Relaxed structures: LaAl0.25Sc0.75O3/Ba0.5Ca0.5Zr0.25Hf0.75O3 on SrZr0.75Sn0.25O3(001)

Each layer is strained to the substrate's lattice, and an alloy is one ordered cell. In a superlattice, the layers' middles were held while the interfaces relaxed.

Bulk LaAl0.25Sc0.75O3, strained in its (001) plane, started from a⁻a⁻c⁺ tilts (LaAl0.25Sc0.75O3), relaxed in r2SCAN:
{"group": "P-1", "cell": {"a": 5.79, "b": 5.79, "c": 7.837, "alpha": 90.02, "beta": 90.22, "gamma": 90.0}, "sites": [["Al", "1a", 0, 0, 0], ["La", "2i", 0.0356, 0.4945, 0.7555], ["La", "2i", 0.459, 0.9947, 0.2447], ["O", "2i", 0.0235, 0.0855, 0.236], ["O", "2i", 0.1987, 0.7012, 0.4515], ["O", "2i", 0.209, 0.7311, 0.0459], ["O", "2i", 0.2729, 0.2109, 0.9554], ["O", "2i", 0.2999, 0.2004, 0.5444], ["O", "2i", 0.4694, 0.5937, 0.7512], ["Sc", "1b", 0, 0, 0.5], ["Sc", "1e", 0.5, 0.5, 0], ["Sc", "1h", 0.5, 0.5, 0.5]]}

Bulk LaAl0.25Sc0.75O3, strained in its (001) plane, started from a⁻a⁻c⁻ tilts (LaAl0.25Sc0.75O3), relaxed in r2SCAN:
{"group": "P-1", "cell": {"a": 5.79, "b": 5.79, "c": 7.836, "alpha": 90.02, "beta": 90.22, "gamma": 90.0}, "sites": [["Al", "1a", 0, 0, 0], ["La", "2i", 0.0356, 0.4946, 0.7555], ["La", "2i", 0.459, 0.9947, 0.2447], ["O", "2i", 0.0235, 0.0856, 0.236], ["O", "2i", 0.1987, 0.7012, 0.4515], ["O", "2i", 0.2091, 0.7311, 0.0459], ["O", "2i", 0.2729, 0.2109, 0.9553], ["O", "2i", 0.2999, 0.2004, 0.5444], ["O", "2i", 0.4693, 0.5938, 0.7512], ["Sc", "1b", 0, 0, 0.5], ["Sc", "1e", 0.5, 0.5, 0], ["Sc", "1h", 0.5, 0.5, 0.5]]}

A superlattice of the two layers (3 Al, 5 Ba, 6 Ca, 8 Hf, 13 La, 72 O, 10 Sc and 3 Zr atoms), relaxed in r2SCAN:
120
Lattice="5.79 0 0 0 5.79 0 -0.0195 -0.0848 48.1142" pbc="T T T"
Zr 5.789 0.002 0.072
O 4.119 1.163 0.126
Sc 2.962 2.906 0.085
O 4.739 4 0.464
O 0.257 0.341 2.114
O 2.426 2.799 2.107
Ba 2.928 5.699 2.062
Ca 0.04 2.763 2.227
O 4.544 4.126 3.77
O 4.144 1.278 4.057
Hf 2.858 2.898 4.124
O 1.605 4.535 4.199
Hf 5.772 5.782 4.151
O 1.174 1.698 4.538
Ba 2.834 0.069 6.177
Ca 5.692 2.996 6.197
O 3.277 3.072 6.189
O 5.562 5.421 6.188
O 1.198 1.712 7.832
Zr -0.003 0.005 8.234
O 4.127 1.249 8.231
Hf 2.892 2.9 8.234
O 1.657 4.55 8.238
O 4.586 4.087 8.637
O 0.185 0.393 10.302
O 2.513 2.709 10.294
Ca 0.084 2.816 10.307
Ba 2.95 5.738 10.297
O 4.572 4.115 11.96
O 1.627 4.533 12.347
Hf -0.005 0.007 12.351
O 4.154 1.271 12.356
Hf 2.89 2.902 12.351
O 1.209 1.689 12.742
Ba 2.83 0.066 14.405
Ca 5.696 2.988 14.395
O 3.267 3.095 14.409
O 5.595 5.411 14.4
O 1.178 1.722 16.094
O 1.651 4.557 16.446
Zr 5.78 -0.01 16.491
O 4.122 1.259 16.531
Hf 2.875 2.902 16.476
O 4.574 4.088 16.862
Ca 0.055 2.764 18.468
O 2.465 2.79 18.548
O 0.223 0.343 18.57
Ba 2.933 5.712 18.568
O 4.664 4.051 20.182
O 4.09 1.164 20.541
Hf 2.948 2.907 20.614
Hf -0.001 0.014 20.673
O 1.727 4.59 20.907
O 1.279 1.64 21.039
O 3.44 2.869 22.58
La 2.873 0.207 22.738
O 5.354 5.576 22.676
Ca 0.034 3.12 22.756
O 1.228 1.575 24.197
O 1.578 4.596 24.235
Sc 2.878 2.912 24.542
Al 0.018 -0.034 24.562
O 4.208 1.176 24.847
O 4.579 4.211 24.926
O 0.484 0.143 26.419
La 5.76 2.649 26.456
O 2.362 3.058 26.513
La 2.931 5.57 26.495
O 4.06 1.139 28.109
O 4.634 4.037 28.142
Sc -0.003 -0.011 28.496
Sc 2.895 2.88 28.495
O 1.162 1.721 28.856
O 1.733 4.629 28.875
La 2.85 0.188 30.511
O 3.427 2.7 30.478
La 0.023 3.113 30.502
O 5.285 5.634 30.577
O 1.208 1.557 32.09
O 1.544 4.556 32.08
Al -0.013 -0.025 32.44
Sc 2.882 2.87 32.44
O 4.22 1.184 32.8
O 4.556 4.184 32.79
O 0.482 0.104 34.29
La 5.746 2.625 34.358
O 2.339 3.04 34.39
La 2.913 5.552 34.357
O 4.046 1.112 35.978
O 4.615 4.015 36.011
Sc -0.015 -0.04 36.359
Sc 2.88 2.855 36.359
O 1.146 1.696 36.706
O 1.715 4.599 36.739
O 3.422 2.67 38.327
La 2.848 0.159 38.361
La 0.015 3.085 38.359
O 5.279 5.607 38.428
O 1.208 1.523 39.913
O 1.542 4.52 39.911
Al -0.01 -0.056 40.258
Sc 2.879 2.837 40.269
O 4.222 1.152 40.627
O 4.551 4.151 40.612
O 0.488 0.069 42.094
La 5.749 2.594 42.163
O 2.331 2.993 42.214
La 2.929 5.513 42.174
O 4.061 1.086 43.814
O 4.599 3.988 43.754
Sc -0.002 5.686 44.121
Sc 2.892 2.839 44.186
O 1.172 1.626 44.55
O 1.706 4.55 44.531
La 2.857 0.176 46.128
O 3.441 2.719 46.162
La 0.03 3.002 46.182
O 5.256 5.462 46.152
O 1.269 1.522 47.694
O 1.688 4.482 47.772
